Relaxed structures from a DFT study of a vacancy of O at the 180° domain wall on (110) in polar orthorhombic (Pca21) HfO2

They can include metastable forms and reference structures, such as a clean host or a free molecule. Learned potentials proposed many of the starting structures, and made any amorphous part.

The defect with the wall at one place (Hf72O143, charge +2), relaxed in r2SCAN+rVV10:
215
Lattice="10.0866 0 0 5.0433 7.2485 0 -0.0003 -2.2164 32.4521" pbc="T T T"
O 2.248 2.002 0.062
O 7.291 2.002 0.062
Hf 7.678 3.916 0.713
Hf 12.721 3.916 0.713
Hf 2.429 0.137 0.833
Hf 7.472 0.137 0.833
O 4.591 2.913 1.028
O 9.635 2.913 1.027
O 6.321 5.586 1.018
O 11.365 5.586 1.018
O 8.838 5.637 1.111
O 13.882 5.637 1.111
O 3.757 0.586 2.439
O 8.8 0.586 2.438
O 7.002 3.28 2.52
O 12.045 3.281 2.52
O 1.239 0.61 2.618
O 6.282 0.61 2.618
Hf 5.045 6.072 2.735
Hf 10.088 6.072 2.736
Hf 5.071 2.312 2.889
Hf 10.114 2.312 2.889
O 4.435 4.248 3.42
O 9.479 4.248 3.42
O 6.927 5.747 3.769
O 11.971 5.747 3.769
Hf 2.539 0.462 4.293
Hf 7.582 0.462 4.293
Hf 7.597 3.957 4.423
Hf 12.64 3.957 4.423
O 3.804 2.121 4.62
O 8.848 2.121 4.62
O 9.42 6.667 4.645
O 14.463 6.666 4.644
O 6.327 2.245 4.704
O 11.371 2.245 4.703
O 1.86 -0.11 6.129
O 6.903 -0.109 6.128
O 3.796 4.316 6.109
O 8.838 4.317 6.109
O 6.317 4.425 6.206
O 11.36 4.426 6.207
Hf 5.058 2.603 6.345
Hf 10.102 2.603 6.344
Hf 5.059 6.101 6.469
Hf 10.102 6.102 6.471
O 4.386 0.796 7.009
O 9.429 0.796 7.009
O 6.893 2.3 7.429
O 11.938 2.299 7.427
Hf 7.578 4.248 7.909
Hf 12.62 4.248 7.91
Hf 2.54 0.499 8.028
Hf 7.582 0.501 8.028
O 8.845 5.916 8.212
O 13.888 5.916 8.209
O 4.368 3.195 8.288
O 9.412 3.197 8.284
O 6.323 6.032 8.318
O 11.366 6.038 8.32
O 3.784 0.847 9.728
O 8.823 0.849 9.725
O 1.26 0.962 9.822
O 6.304 0.969 9.835
O 6.895 3.682 9.764
O 11.941 3.688 9.762
Hf 5.049 6.39 9.944
Hf 10.098 6.391 9.951
Hf 5.053 2.648 10.089
Hf 10.099 2.643 10.085
O 4.378 4.593 10.635
O 9.419 4.594 10.632
O 6.872 6.091 11.063
O 11.926 6.093 11.058
Hf 2.53 0.795 11.508
Hf 7.572 0.792 11.513
Hf 7.583 4.291 11.643
Hf 12.622 4.288 11.652
O 3.804 2.453 11.841
O 8.845 2.456 11.829
O 4.356 -0.266 11.914
O 9.393 -0.262 11.898
O 11.364 2.57 11.943
O 6.327 2.574 11.975
O 1.858 0.242 13.374
O 6.885 0.232 13.39
O 8.817 4.618 13.359
O 13.879 4.619 13.357
O 11.348 4.752 13.431
O 6.313 4.742 13.452
Hf 5.055 2.942 13.58
Hf 10.099 2.935 13.569
Hf 5.056 -0.841 13.693
Hf 10.107 -0.82 13.67
O 4.417 1.149 14.298
O 9.429 1.14 14.256
O 11.944 2.645 14.665
O 6.845 2.64 14.799
Hf 7.551 4.58 15.144
Hf 2.558 0.823 15.225
Hf 7.577 0.769 15.233
Hf 12.623 4.571 15.157
O 3.775 -1.004 15.401
O 8.845 -0.991 15.398
O 1.277 -0.902 15.525
O 6.298 -0.984 15.594
O 9.383 3.542 15.563
O 4.398 3.602 15.62
O 6.37 1.108 16.946
O 11.402 1.225 16.902
O 8.881 1.197 17.009
O 12.056 4.013 17.028
Hf 10.115 -0.432 17.096
O 3.837 1.192 17.069
O 6.735 4.256 17.095
Hf 4.936 -0.618 17.186
Hf 5.246 2.764 17.236
Hf 10.213 2.926 17.291
O 9.776 4.783 17.994
O 8.411 -1.056 18.137
O 2.968 -0.844 18.139
Hf 7.631 0.984 18.76
Hf 2.519 1.054 18.757
O 3.939 3.057 18.855
Hf 7.777 4.519 18.912
O 5.848 -0.191 19.028
O 10.753 -0.039 19.019
O 8.904 2.718 19.006
Hf 12.619 4.552 18.959
O 6.409 2.674 19.096
O 11.433 2.741 19.166
O 6.375 4.911 20.404
O 8.298 0.406 20.542
O 3.347 0.525 20.492
O 11.402 4.899 20.547
O 8.908 4.988 20.675
O 13.943 4.978 20.657
Hf 10.155 3.145 20.831
Hf 5.131 3.165 20.772
Hf 5.137 -0.577 20.949
Hf 10.155 -0.603 20.92
O 5.809 1.346 21.391
O 10.837 1.327 21.397
O 3.268 2.846 21.761
O 8.296 2.836 21.786
Hf 7.636 4.798 22.378
Hf 12.693 4.798 22.385
Hf 7.645 1.045 22.505
Hf 2.602 1.061 22.493
O 1.356 -0.776 22.594
O 6.393 -0.773 22.64
O 5.799 3.76 22.644
O 8.919 -0.654 22.726
O 3.865 -0.629 22.71
O 10.861 3.722 22.692
O 6.377 1.414 24.123
O 11.427 1.398 24.125
O 8.349 4.246 24.149
O 3.855 1.531 24.225
O 8.901 1.526 24.233
O 13.389 4.234 24.162
Hf 5.117 -0.308 24.421
Hf 10.166 -0.309 24.416
Hf 5.134 3.19 24.535
Hf 10.177 3.184 24.553
O 5.827 5.137 24.989
O 10.859 5.136 25.011
O 3.277 -0.608 25.431
O 8.322 -0.609 25.432
Hf 2.607 1.335 25.98
Hf 7.647 1.335 25.983
Hf 7.651 4.835 26.11
Hf 12.694 4.835 26.112
O 6.395 3.017 26.232
O 11.44 3.012 26.242
O 5.802 0.3 26.311
O 10.846 0.297 26.313
O 3.878 3.123 26.329
O 8.914 3.125 26.334
O 6.378 5.194 27.734
O 11.422 5.195 27.739
O 3.29 0.773 27.798
O 8.333 0.773 27.798
O 8.901 5.319 27.824
O 13.945 5.318 27.823
Hf 5.11 3.48 28.029
Hf 10.153 3.481 28.034
Hf 5.126 -0.273 28.158
Hf 10.17 -0.272 28.157
O 5.785 1.691 28.669
O 10.825 1.69 28.672
O 8.271 3.19 29.02
O 13.314 3.19 29.018
Hf 7.637 5.126 29.563
Hf 12.682 5.127 29.564
Hf 2.622 1.366 29.718
Hf 7.666 1.366 29.719
O 1.386 -0.42 29.823
O 6.429 -0.419 29.825
O 5.706 4.159 29.922
O 10.75 4.159 29.924
O 3.913 -0.394 30.003
O 8.955 -0.394 30.004
O 3.875 1.804 31.33
O 8.918 1.803 31.331
O 6.392 1.854 31.425
O 11.435 1.854 31.425
O 8.12 4.527 31.416
O 13.163 4.526 31.416
Hf 5.24 0.055 31.62
Hf 10.283 0.055 31.619
Hf 5.035 3.522 31.741
Hf 10.078 3.522 31.742
O 0.377 -1.811 32.378
O 5.42 -1.811 32.379

The defect with the wall at one place (Hf72O143, charge +2), relaxed in r2SCAN+rVV10:
215
Lattice="10.0866 0 0 5.0433 7.2485 0 -0.0003 -2.2164 32.4521" pbc="T T T"
O 2.248 2.003 0.06
O 7.291 2.003 0.06
Hf 7.678 3.916 0.713
Hf 12.722 3.916 0.713
Hf 2.432 0.138 0.834
Hf 7.476 0.138 0.834
O 4.593 2.913 1.028
O 9.636 2.913 1.028
O 6.325 5.587 1.017
O 11.368 5.587 1.017
O 8.841 5.637 1.111
O 13.884 5.637 1.111
O 3.765 0.581 2.439
O 8.809 0.581 2.439
O 7.008 3.277 2.521
O 12.051 3.278 2.521
O 1.248 0.604 2.619
O 6.291 0.604 2.619
Hf 5.053 6.067 2.736
Hf 10.096 6.067 2.737
Hf 5.08 2.307 2.889
Hf 10.124 2.307 2.889
O 4.444 4.242 3.419
O 9.487 4.242 3.419
O 6.938 5.739 3.77
O 11.98 5.739 3.771
Hf 2.552 0.454 4.295
Hf 7.595 0.454 4.296
Hf 7.611 3.949 4.426
Hf 12.654 3.949 4.426
O 3.819 2.113 4.621
O 8.862 2.112 4.621
O 9.433 6.657 4.647
O 14.476 6.657 4.647
O 6.342 2.235 4.703
O 11.386 2.236 4.703
O 1.878 -0.121 6.13
O 6.923 -0.121 6.132
O 3.816 4.303 6.111
O 8.859 4.303 6.11
O 6.338 4.411 6.207
O 11.381 4.412 6.209
Hf 5.078 2.589 6.347
Hf 10.122 2.589 6.347
Hf 5.08 6.087 6.471
Hf 10.124 6.089 6.47
O 4.407 0.782 7.009
O 9.451 0.781 7.011
O 6.916 2.282 7.429
O 11.961 2.284 7.43
Hf 7.602 4.231 7.91
Hf 12.645 4.232 7.912
Hf 2.565 0.482 8.031
Hf 7.61 0.484 8.034
O 8.871 5.899 8.213
O 13.915 5.898 8.214
O 4.396 3.181 8.291
O 9.437 3.178 8.287
O 6.349 6.013 8.318
O 11.393 6.019 8.32
O 3.819 0.83 9.724
O 8.86 0.823 9.729
O 1.294 0.94 9.826
O 6.338 0.943 9.839
O 6.927 3.657 9.765
O 11.973 3.669 9.767
Hf 5.084 6.366 9.951
Hf 10.127 6.369 9.952
Hf 5.088 2.624 10.089
Hf 10.133 2.621 10.085
O 4.412 4.569 10.645
O 9.451 4.567 10.632
O 6.915 6.063 11.054
O 11.956 6.064 11.064
Hf 2.566 0.77 11.509
Hf 7.612 0.763 11.52
Hf 7.618 4.268 11.644
Hf 12.658 4.266 11.658
O 3.836 2.439 11.846
O 8.881 2.426 11.836
O 4.396 -0.289 11.904
O 9.445 -0.293 11.91
O 11.4 2.55 11.945
O 6.359 2.552 11.974
O 1.894 0.207 13.355
O 6.961 0.198 13.386
O 8.854 4.591 13.352
O 13.906 4.619 13.39
O 6.346 4.714 13.477
O 11.381 4.709 13.455
Hf 5.088 2.922 13.577
Hf 10.13 2.899 13.566
Hf 5.111 -0.861 13.683
Hf 10.145 -0.846 13.697
O 4.447 1.111 14.244
O 9.47 1.08 14.268
O 11.959 2.606 14.68
O 6.868 2.595 14.777
Hf 2.627 0.813 15.216
Hf 12.637 4.536 15.182
Hf 7.606 4.554 15.154
Hf 7.637 0.771 15.261
O 8.915 6.187 15.418
O 1.377 -0.884 15.514
O 6.382 -0.934 15.543
O 9.4 3.483 15.537
O 4.346 3.503 15.629
O 13.974 6.181 15.572
O 3.855 1.054 16.935
O 8.905 1.179 16.958
O 11.426 1.289 17.028
O 11.92 4.01 17.041
O 6.704 4.114 17.039
Hf 10.269 -0.384 17.121
O 6.41 1.154 17.053
Hf 5.101 -0.649 17.188
Hf 5.182 2.714 17.264
Hf 10.109 2.947 17.335
O 9.41 4.865 17.901
O 6.949 -0.945 18.264
O 1.944 -0.835 18.252
Hf 2.625 1.048 18.788
Hf 7.629 0.977 18.795
O 3.815 3 18.813
Hf 7.545 4.516 18.934
O 9.485 -0.191 19.021
O 8.795 2.733 19.012
Hf 12.444 4.503 19.037
O 4.511 0.129 19.121
O 6.281 2.716 19.189
O 11.311 2.74 19.24
O 6.26 4.939 20.485
O 2.065 0.441 20.606
O 7.1 0.398 20.623
O 11.258 4.938 20.579
O 8.782 5.016 20.643
O 13.823 5.005 20.606
Hf 4.931 3.213 20.817
Hf 9.919 3.195 20.858
Hf 5.105 -0.562 20.969
Hf 10.162 -0.609 20.957
O 9.741 1.297 21.478
O 4.753 1.354 21.561
O 12.973 2.932 21.643
O 7.911 2.926 21.72
Hf 7.514 4.84 22.409
Hf 12.561 4.825 22.413
Hf 7.719 1.045 22.514
Hf 2.686 1.074 22.507
O 8.875 -0.753 22.665
O 1.307 -0.68 22.732
O 3.825 -0.718 22.67
O 5.563 3.843 22.655
O 10.629 3.779 22.686
O 6.35 -0.695 22.757
O 6.395 1.5 24.084
O 11.443 1.49 24.082
O 8.226 4.202 24.162
O 13.256 4.178 24.162
O 3.872 1.522 24.262
O 8.918 1.515 24.251
Hf 5.109 -0.273 24.426
Hf 10.158 -0.275 24.419
Hf 5.101 3.211 24.56
Hf 10.143 3.206 24.578
O 5.747 5.148 25.032
O 10.784 5.147 25.045
O 3.227 -0.598 25.405
O 8.272 -0.602 25.397
Hf 2.586 1.358 25.98
Hf 7.627 1.356 25.978
Hf 7.62 4.851 26.11
Hf 12.661 4.852 26.111
O 5.785 0.325 26.297
O 10.824 0.326 26.294
O 6.37 3.027 26.262
O 11.414 3.025 26.272
O 3.85 3.141 26.334
O 8.887 3.135 26.34
O 6.358 5.218 27.741
O 11.402 5.217 27.744
O 3.273 0.782 27.79
O 8.314 0.78 27.789
O 8.884 5.331 27.82
O 13.927 5.332 27.819
Hf 5.095 3.494 28.031
Hf 10.138 3.494 28.036
Hf 5.112 -0.26 28.158
Hf 10.155 -0.26 28.156
O 5.764 1.698 28.672
O 10.806 1.697 28.674
O 8.255 3.199 29.019
O 13.298 3.199 29.017
Hf 7.626 5.135 29.564
Hf 12.671 5.136 29.564
Hf 2.612 1.375 29.718
Hf 7.655 1.374 29.717
O 1.377 -0.41 29.823
O 6.42 -0.41 29.824
O 5.698 4.165 29.922
O 10.742 4.165 29.924
O 3.905 -0.386 29.997
O 8.948 -0.386 29.997
O 3.871 1.807 31.328
O 8.914 1.807 31.329
O 6.388 1.856 31.425
O 11.431 1.857 31.425
O 8.118 4.532 31.414
O 13.161 4.532 31.414
Hf 5.235 0.057 31.619
Hf 10.279 0.058 31.619
Hf 5.032 3.525 31.742
Hf 10.075 3.525 31.744
O 0.376 -1.808 32.378
O 5.419 -1.808 32.378

The defect with the wall at one place (Hf72O143, charge +2), relaxed in r2SCAN+rVV10:
215
Lattice="10.0866 0 0 5.0433 7.2485 0 -0.0003 -2.2164 32.4521" pbc="T T T"
O 2.255 2.003 0.061
O 7.298 2.003 0.061
Hf 7.686 3.915 0.715
Hf 12.73 3.915 0.715
Hf 2.44 0.138 0.835
Hf 7.483 0.138 0.834
O 4.6 2.911 1.029
O 9.644 2.911 1.029
O 6.332 5.586 1.017
O 11.376 5.586 1.016
O 8.849 5.635 1.111
O 13.892 5.636 1.111
O 3.773 0.578 2.441
O 8.816 0.578 2.44
O 7.015 3.274 2.522
O 12.058 3.274 2.522
O 1.255 0.599 2.62
O 6.299 0.6 2.619
Hf 5.061 6.062 2.737
Hf 10.104 6.062 2.737
Hf 5.088 2.302 2.89
Hf 10.131 2.302 2.89
O 4.451 4.237 3.42
O 9.495 4.237 3.421
O 6.945 5.733 3.772
O 11.989 5.733 3.77
Hf 2.56 0.448 4.297
Hf 7.603 0.448 4.295
Hf 7.619 3.942 4.428
Hf 12.662 3.942 4.427
O 3.827 2.106 4.624
O 8.87 2.107 4.624
O 14.483 6.65 4.647
O 9.44 6.651 4.647
O 6.349 2.228 4.703
O 11.393 2.227 4.703
O 1.89 -0.13 6.132
O 6.932 -0.129 6.13
O 3.825 4.292 6.117
O 8.869 4.293 6.118
O 6.349 4.401 6.207
O 11.392 4.401 6.204
Hf 5.091 2.578 6.352
Hf 10.133 2.579 6.351
Hf 5.092 6.077 6.47
Hf 10.133 6.077 6.47
O 4.424 0.772 7.016
O 9.467 0.771 7.013
O 6.941 2.276 7.422
O 11.981 2.276 7.424
Hf 7.614 4.217 7.915
Hf 12.658 4.218 7.91
Hf 2.576 0.47 8.036
Hf 7.62 0.469 8.032
O 8.884 5.889 8.219
O 13.929 5.886 8.217
O 4.416 3.177 8.303
O 9.457 3.174 8.302
O 6.361 5.993 8.31
O 11.404 5.991 8.304
O 3.829 0.822 9.73
O 8.879 0.813 9.724
O 1.311 0.926 9.803
O 6.35 0.936 9.792
O 6.947 3.637 9.781
O 11.992 3.628 9.778
Hf 5.113 6.354 9.944
Hf 10.157 6.356 9.944
Hf 5.103 2.602 10.099
Hf 10.148 2.594 10.095
O 4.458 4.569 10.685
O 9.503 4.568 10.679
O 6.996 6.05 10.996
O 12.054 6.053 10.964
Hf 2.593 0.734 11.51
Hf 7.625 0.746 11.495
Hf 12.654 4.241 11.635
Hf 7.62 4.24 11.652
O 3.828 2.443 11.842
O 8.872 2.438 11.82
O 4.547 -0.195 11.889
O 9.59 -0.198 11.908
O 11.404 2.448 11.993
O 6.356 2.474 11.989
O 7.215 0.012 13.321
O 6.32 4.659 13.332
O 11.365 4.651 13.289
O 2.218 -0.016 13.372
O 8.864 4.712 13.43
O 13.904 4.717 13.44
Hf 5.022 2.927 13.559
Hf 10.07 2.909 13.561
Hf 5.137 -0.862 13.666
Hf 0.119 -0.848 13.66
O 5.316 1.125 14.4
O 10.398 1.101 14.423
O 8.098 2.601 14.531
O 3.074 2.596 14.612
Hf 7.567 4.582 15.118
Hf 12.605 4.601 15.083
Hf 2.375 0.809 15.24
Hf 7.373 0.845 15.183
O 8.767 -0.789 15.314
O 3.749 -0.852 15.372
O 5.721 3.535 15.543
O 10.746 3.543 15.478
O 11.32 6.169 15.542
O 6.257 6.152 15.715
O 6.228 1.103 16.904
O 11.269 1.238 16.928
O 13.467 4.16 16.931
Hf 9.893 -0.337 17.049
O 3.671 1.192 17.028
O 8.724 1.337 17.01
O 8.258 4.065 16.957
Hf 4.99 -0.615 17.132
Hf 4.913 2.757 17.197
Hf 10.065 2.99 17.286
O 10.752 4.877 17.867
O 3.194 -0.904 18.23
O 8.188 -0.818 18.197
Hf 2.467 1.018 18.776
Hf 7.477 1.093 18.775
O 6.269 3.013 18.752
O 10.779 -0.236 18.945
Hf 12.613 4.574 18.87
O 11.354 2.748 18.999
Hf 7.732 4.566 18.978
O 5.683 0.062 19.052
O 3.775 2.832 19.073
O 8.832 2.838 19.153
O 3.257 0.492 20.545
O 8.318 0.503 20.515
O 6.351 4.898 20.483
O 11.384 4.935 20.519
O 13.9 5.026 20.578
O 8.89 5.024 20.652
Hf 5.053 3.212 20.76
Hf 10.155 3.189 20.811
Hf 10.127 -0.566 20.903
Hf 5.099 -0.534 20.922
O 5.874 1.437 21.259
O 10.866 1.359 21.292
O 3.262 2.89 21.808
O 8.325 2.893 21.835
Hf 7.602 4.827 22.393
Hf 12.661 4.841 22.365
Hf 2.58 1.081 22.497
Hf 7.64 1.093 22.486
O 1.321 -0.732 22.596
O 6.368 -0.707 22.601
O 3.853 -0.603 22.716
O 8.896 -0.62 22.697
O 5.768 3.785 22.66
O 10.855 3.758 22.686
O 6.354 1.445 24.101
O 11.394 1.428 24.112
O 3.833 1.557 24.229
O 8.881 1.551 24.23
O 8.329 4.279 24.161
O 13.371 4.284 24.151
Hf 5.105 -0.277 24.419
Hf 10.142 -0.286 24.415
Hf 5.109 3.22 24.533
Hf 10.157 3.213 24.545
O 5.814 5.166 24.993
O 10.849 5.167 24.995
O 3.266 -0.581 25.433
O 8.304 -0.581 25.426
Hf 2.59 1.357 25.982
Hf 7.632 1.362 25.98
Hf 7.638 4.861 26.112
Hf 12.68 4.86 26.104
O 6.379 3.041 26.228
O 11.423 3.038 26.23
O 5.793 0.326 26.306
O 10.835 0.318 26.306
O 3.858 3.149 26.328
O 8.902 3.148 26.333
O 6.368 5.213 27.737
O 11.412 5.213 27.735
O 3.287 0.794 27.794
O 8.328 0.794 27.792
O 8.893 5.337 27.824
O 13.936 5.337 27.82
Hf 5.101 3.496 28.026
Hf 10.146 3.497 28.031
Hf 5.122 -0.255 28.155
Hf 10.164 -0.256 28.155
O 5.782 1.707 28.665
O 10.826 1.706 28.664
O 8.271 3.204 29.021
O 13.313 3.204 29.019
Hf 7.634 5.138 29.566
Hf 12.679 5.138 29.563
Hf 2.622 1.379 29.718
Hf 7.665 1.379 29.718
O 1.385 -0.405 29.821
O 6.428 -0.406 29.82
O 5.707 4.168 29.921
O 10.752 4.168 29.922
O 3.912 -0.382 30
O 8.954 -0.382 30
O 3.879 1.809 31.331
O 8.922 1.809 31.331
O 6.396 1.857 31.425
O 11.439 1.857 31.425
O 8.126 4.533 31.415
O 13.169 4.533 31.414
Hf 5.243 0.058 31.62
Hf 10.286 0.058 31.62
Hf 5.041 3.526 31.741
Hf 10.084 3.526 31.742
O 0.384 -1.808 32.378
O 5.428 -1.808 32.378
